Relaxed structures from a DFT study of gaseous SnF4(PMe3); name: tetrafluoro(trimethylphosphine)tin

They can include metastable forms and fragments. An ion may have rearranged or come apart. Learned potentials proposed many of the starting structures.

The neutral form of SnF4(PMe3) (3 C, 4 F, 9 H, 1 P and 1 Sn atoms, singlet), relaxed in ωB97X-D3(BJ):
18
pbc="F F F"
Sn -0.237 0.765 2.108
F 0.854 -0.763 2.58
F -0.438 1.41 3.882
F -2.127 0.5 1.782
F 0.62 2.358 1.416
C 1.768 -0.199 -0.732
P 0.03 -0.094 -0.26
C -0.79 0.987 -1.449
C -0.682 -1.741 -0.445
H 1.878 -0.574 -1.76
H 2.216 0.802 -0.65
H 2.282 -0.872 -0.031
H -1.857 1.046 -1.194
H -0.353 1.993 -1.369
H -0.672 0.609 -2.476
H -1.749 -1.694 -0.184
H -0.179 -2.423 0.256
H -0.565 -2.111 -1.475

The cation of SnF4(PMe3) (3 C, 4 F, 9 H, 1 P and 1 Sn atoms, charge +1, doublet), relaxed in ωB97X-D3(BJ):
18
pbc="F F F"
Sn -1.522 0.706 2.218
F -0.296 -0.692 2.548
F -2.548 1.19 3.692
F -2.535 0.106 0.742
F -0.461 2.107 1.527
C 1.977 0.136 0.08
P 0.288 -0.141 -0.427
C -0.25 0.956 -1.728
C -0.082 -1.857 -0.75
H 2.652 -0.113 -0.758
H 2.106 1.192 0.356
H 2.208 -0.505 0.942
H -1.32 0.793 -1.922
H -0.082 1.998 -1.419
H 0.328 0.743 -2.643
H -1.155 -1.965 -0.963
H 0.186 -2.46 0.129
H 0.505 -2.194 -1.623

The anion of SnF4(PMe3) (3 C, 4 F, 9 H, 1 P and 1 Sn atoms, charge -1, doublet), relaxed in ωB97X-D3(BJ):
18
pbc="F F F"
Sn -1.793 -0.665 1.735
F -0.177 -0.501 2.977
F -3.258 -0.439 3.054
F -2.889 -0.929 0.029
F -1.684 1.283 1.354
C 1.405 0.976 0.529
P 0.217 -0.211 -0.17
C -0.518 0.692 -1.568
C 1.31 -1.42 -1.008
H 2.111 1.363 -0.225
H 0.82 1.797 0.968
H 1.949 0.485 1.348
H -1.212 0.02 -2.092
H -1.113 1.513 -1.143
H 0.241 1.084 -2.266
H 0.692 -2.146 -1.558
H 1.89 -1.969 -0.25
H 2.006 -0.934 -1.712

The neutral form of SnF3(PMe3) (3 C, 3 F, 9 H, 1 P and 1 Sn atoms, doublet), relaxed in ωB97X-D3(BJ):
17
pbc="F F F"
Sn 0.099 2.472 -0.55
F 1.122 2.544 1.152
F 1.002 1.805 -2.19
F -1.877 2.316 -0.439
C -0.82 -0.323 1.584
P 0 -0.018 0.004
C -0.905 -0.95 -1.25
C 1.649 -0.747 0.115
H -0.86 -1.397 1.819
H -0.269 0.212 2.371
H -1.839 0.087 1.531
H -1.925 -0.544 -1.316
H -0.408 -0.802 -2.22
H -0.944 -2.022 -1.009
H 2.16 -0.6 -0.848
H 2.213 -0.214 0.894
H 1.602 -1.819 0.354

The cation of SnF3(PMe3) (3 C, 3 F, 9 H, 1 P and 1 Sn atoms, charge +1, singlet), relaxed in ωB97X-D3(BJ):
17
pbc="F F F"
Sn 1.697 3.215 -1.759
F 2.194 2.482 -0.028
F 0.757 1.534 -2.179
F -0.588 1.416 0.388
C -1.084 -0.78 1.769
P -0.369 -0.115 0.286
C -1.23 -0.666 -1.159
C 1.366 -0.445 0.213
H -0.994 -1.877 1.755
H -0.55 -0.383 2.645
H -2.146 -0.502 1.827
H -2.301 -0.435 -1.066
H -0.801 -0.154 -2.033
H -1.097 -1.755 -1.257
H 1.753 -0.119 -0.76
H 1.878 0.111 1.011
H 1.515 -1.528 0.346

The anion of SnF3(PMe3) (3 C, 3 F, 9 H, 1 P and 1 Sn atoms, charge -1, singlet), relaxed in ωB97X-D3(BJ):
17
pbc="F F F"
Sn -0.469 -2.92 -1.646
F -1.886 -1.517 -1.475
F -0.01 -2.851 0.3
F 0.942 -1.587 -2.135
C -1.081 0.324 1.427
P 0.228 1.464 0.824
C 1.647 0.299 0.741
C -0.22 1.545 -0.957
H -2.055 0.837 1.39
H -1.133 -0.595 0.824
H -0.875 0.056 2.476
H 2.501 0.801 0.258
H 1.949 0.021 1.763
H 1.396 -0.611 0.176
H 0.571 2.082 -1.505
H -0.345 0.542 -1.392
H -1.159 2.109 -1.07
